Relaxed point defects in Fe12GaSi3 (R-3m)

Each is one defect in a periodic cell, named by the atoms that it adds and removes. Nearby atoms may have rearranged, and its site needn't be the most stable one. Unless it was free, the lattice is the bulk crystal's, which may come from another functional.

One interstitial H atom (Fe48Ga4HSi12, net moment 113.9 μB), relaxed in r2SCAN with the lattice free:
65
Lattice="-7.6986 0.0532 -0.0715 11.5018 7.2294 0.5602 15.2187 8.7829 -12.4505" pbc="T T T"
Ga 20.979 12.592 -12.031
Fe 13.323 10.114 -11.573
Fe 9.442 10.075 -11.544
Fe 15.282 13.736 -11.257
Fe 18.983 13.694 -11.188
Fe 13.332 7.744 -10.835
Fe 11.384 11.341 -10.664
Fe 15.235 11.345 -10.609
Fe 20.988 14.911 -10.357
Fe 7.573 9.013 -10.016
Fe 11.401 8.983 -9.973
Fe 13.307 12.612 -9.653
Fe 17.168 12.601 -9.676
Si 7.588 6.639 -9.316
Si 11.443 6.615 -9.291
Si 13.336 10.227 -9.082
Si 9.491 10.257 -9.098
Fe 9.515 7.881 -8.444
Fe 13.367 7.87 -8.393
Fe 11.411 11.525 -8.184
Fe 15.268 11.501 -8.148
Fe 5.683 5.546 -7.776
Fe 9.533 5.515 -7.722
Fe 7.589 9.16 -7.56
Fe 11.432 9.132 -7.524
Fe 3.759 6.812 -6.928
Fe 7.604 6.784 -6.887
Fe 13.356 10.401 -6.627
Fe 17.208 10.38 -6.581
Si 3.769 4.433 -6.249
Si 7.626 4.409 -6.207
Si 9.527 8.027 -6
Si 5.676 8.056 -6.023
Fe 1.843 5.701 -5.355
Fe 5.69 5.67 -5.341
Fe 7.597 9.318 -5.123
Fe 11.445 9.292 -5.083
Fe 7.61 6.926 -4.454
Fe 3.77 6.952 -4.496
Fe 13.367 10.541 -4.179
Fe 9.516 10.574 -4.2
Fe -0.062 4.591 -3.82
Fe 3.777 4.568 -3.781
Fe 5.685 8.212 -3.57
Fe 9.538 8.183 -3.575
Si 5.708 5.812 -2.914
Si 9.558 5.835 -2.839
Si 7.605 9.449 -2.685
Si 11.468 9.429 -2.637
Fe -1.973 3.474 -2.291
Fe 1.897 3.5 -2.291
Fe 3.83 7.114 -2.055
Fe 7.592 7.077 -2.007
Fe 1.908 1.16 -1.564
Fe -0.042 4.766 -1.364
Fe 3.82 4.78 -1.303
Fe 9.564 8.201 -1.186
Fe -3.795 2.427 -0.786
H -1.934 2.277 -0.728
Fe -0.072 2.381 -0.714
Fe 5.76 6.06 -0.476
Fe 1.874 5.98 -0.441
Ga -3.832 0.045 -0.038
Ga 1.919 3.585 0.224
Ga 3.812 7.264 0.469

One Fe vacancy (Fe47Ga4Si12, net moment 108.4 μB), relaxed in r2SCAN:
63
Lattice="8.0096 0 0 -12.0144 6.9365 0 -20.024 11.5608 13.1095" pbc="T T T"
Ga -6.006 3.467 0.004
Ga -2.004 3.467 0.004
Ga -8.01 6.938 0.004
Ga -12.014 6.937 0.085
Fe -2.008 1.159 0.855
Fe 2.008 1.159 0.855
Fe -8.01 4.624 0.9
Fe -4.005 4.618 0.855
Fe -4.005 2.312 1.671
Fe 0 2.296 1.675
Fe -10.026 5.789 1.675
Fe -5.993 5.789 1.675
Fe -6.038 3.486 2.507
Fe -1.971 3.486 2.507
Fe -8.01 6.9 2.507
Fe -12.014 6.937 2.728
Si -4.005 4.522 3.243
Si -14.106 8.144 3.243
Si -9.923 8.144 3.243
Si -8.01 4.624 3.341
Fe -10.143 5.856 4.17
Fe -5.876 5.856 4.17
Fe -12.014 9.097 4.17
Fe -16.019 9.249 4.159
Fe -8.01 6.937 4.934
Fe -18.021 10.404 4.934
Fe -14.018 10.404 4.934
Fe -13.877 8.012 5.678
Fe -10.151 8.012 5.678
Fe -20.024 11.561 5.7
Fe -16.019 11.722 5.678
Si -16.019 9.249 6.544
Si -12.014 9.351 6.615
Si -21.937 12.666 6.615
Si -18.11 12.666 6.615
Fe -12.014 6.937 7.142
Fe -8.01 6.972 7.357
Fe -17.991 10.387 7.357
Fe -14.047 10.387 7.357
Fe -14.005 8.086 8.152
Fe -10.024 8.086 8.152
Fe -20.024 11.561 8.168
Fe -16.019 11.574 8.152
Fe -16.019 9.249 8.994
Fe -12.014 9.234 9
Fe -22.039 12.724 9
Fe -18.009 12.724 9
Si -18.055 10.424 9.769
Si -13.984 10.424 9.769
Si -20.024 13.835 9.769
Si -24.029 13.873 9.757
Fe -20.024 11.561 10.649
Fe -16.019 11.554 10.597
Fe -26.037 15.033 10.597
Fe -22.02 15.033 10.597
Fe -22.031 12.72 11.442
Fe -18.017 12.72 11.442
Fe -24.029 16.18 11.442
Fe -28.034 16.185 11.45
Fe -24.029 13.873 12.219
Fe -20.024 13.862 12.231
Fe -30.045 17.347 12.231
Fe -26.022 17.347 12.231

One Ga vacancy (Fe48Ga3Si12, net moment 112 μB), relaxed in r2SCAN:
63
Lattice="8.0096 0 0 -12.0144 6.9365 0 -20.024 11.5608 13.1095" pbc="T T T"
Ga 4.005 0 0
Ga -6.007 3.468 0
Ga -2.002 3.468 0
Fe -1.798 1.038 0.774
Fe 1.798 1.038 0.774
Fe -4.005 4.861 0.774
Fe -8.01 4.624 0.864
Fe -4.005 2.312 1.619
Fe 0 2.397 1.752
Fe -9.939 5.738 1.752
Fe -6.08 5.738 1.752
Fe -12.014 6.937 2.356
Fe -5.969 3.446 2.508
Fe -2.04 3.446 2.508
Fe -8.01 6.98 2.508
Si -8.01 4.624 3.331
Si -4.005 4.638 3.317
Si -14.005 8.086 3.317
Si -10.024 8.086 3.317
Fe -10.013 5.781 4.143
Fe -6.006 5.781 4.143
Fe -16.019 9.249 4.094
Fe -12.014 9.248 4.143
Fe -12.014 6.937 4.914
Fe -8.01 6.938 4.947
Fe -18.021 10.404 4.947
Fe -14.018 10.404 4.947
Fe -14.019 8.094 5.743
Fe -10.01 8.094 5.743
Fe -16.019 11.558 5.743
Fe -20.024 11.561 5.761
Si -10.012 5.78 6.555
Si -6.007 5.78 6.555
Si -16.019 9.249 6.555
Si -12.014 9.249 6.555
Fe -12.014 6.937 7.349
Fe -8.01 6.939 7.366
Fe -18.019 10.403 7.366
Fe -14.019 10.403 7.366
Fe -14.018 8.093 8.163
Fe -10.011 8.093 8.163
Fe -20.024 11.561 8.196
Fe -16.019 11.56 8.163
Fe -16.019 9.249 9.015
Fe -12.014 9.25 8.967
Fe -22.025 12.716 8.967
Fe -18.022 12.716 8.967
Si -18.033 10.412 9.792
Si -14.005 10.412 9.792
Si -24.029 13.873 9.779
Si -20.024 13.859 9.792
Fe -16.019 11.517 10.602
Fe -26.069 15.051 10.602
Fe -21.989 15.051 10.602
Fe -20.024 11.561 10.754
Fe -22.1 12.759 11.358
Fe -17.948 12.759 11.358
Fe -24.029 16.101 11.358
Fe -28.034 16.185 11.49
Fe -24.029 13.873 12.246
Fe -20.024 13.637 12.336
Fe -30.241 17.459 12.336
Fe -25.826 17.459 12.336

One Si vacancy (Fe48Ga4Si11, net moment 111.9 μB), relaxed in r2SCAN:
63
Lattice="8.0096 0 0 -12.0144 6.9365 0 -20.024 11.5608 13.1095" pbc="T T T"
Fe -8.01 4.625 0.766
Fe -1.967 1.136 0.928
Fe 1.966 1.136 0.928
Fe -4.005 4.667 0.928
Fe -4.005 2.313 1.663
Fe 0 2.323 1.686
Fe -10.004 5.776 1.686
Fe -6.016 5.776 1.686
Fe -5.997 3.463 2.451
Fe -2.013 3.463 2.451
Fe -12.015 6.937 2.504
Fe -8.01 6.949 2.451
Si -8.01 4.625 3.271
Si -4.005 4.629 3.342
Si -14.014 8.091 3.342
Si -10.016 8.091 3.342
Fe -10.005 5.777 4.114
Fe -6.014 5.777 4.114
Fe -16.019 9.249 4.099
Fe -12.015 9.258 4.114
Fe -12.015 6.937 4.944
Fe -8.01 6.936 4.917
Fe -18.023 10.406 4.917
Fe -14.016 10.406 4.917
Fe -14.016 8.093 5.731
Fe -10.013 8.093 5.731
Fe -20.024 11.562 5.725
Fe -16.019 11.562 5.731
Si -10.004 5.777 6.536
Si -6.015 5.777 6.536
Si -16.019 9.249 6.525
Si -12.015 9.259 6.536
Fe -8.01 6.93 7.348
Fe -18.028 10.409 7.348
Fe -14.011 10.409 7.348
Fe -12.015 6.937 7.376
Fe -14.028 8.1 8.14
Fe -10.001 8.1 8.14
Fe -16.019 11.549 8.14
Fe -20.024 11.562 8.175
Fe -16.019 9.249 8.967
Fe -12.015 9.229 9.001
Fe -22.044 12.728 9.001
Fe -18.004 12.728 9.001
Si -18.038 10.415 9.79
Si -14.001 10.415 9.79
Si -20.024 13.855 9.79
Fe -24.029 13.874 9.873
Fe -16.019 11.543 10.562
Fe -20.024 11.562 10.627
Fe -26.047 15.039 10.562
Fe -22.011 15.039 10.562
Fe -28.034 16.186 11.398
Fe -22.032 12.721 11.475
Fe -18.016 12.721 11.475
Fe -24.029 16.179 11.475
Fe -20.024 13.921 12.289
Fe -29.995 17.318 12.289
Fe -26.073 17.318 12.289
Ga -16.019 11.788 13.022
Ga -25.835 14.916 13.022
Ga -22.223 14.916 13.022
Ga -20.024 11.562 13.103
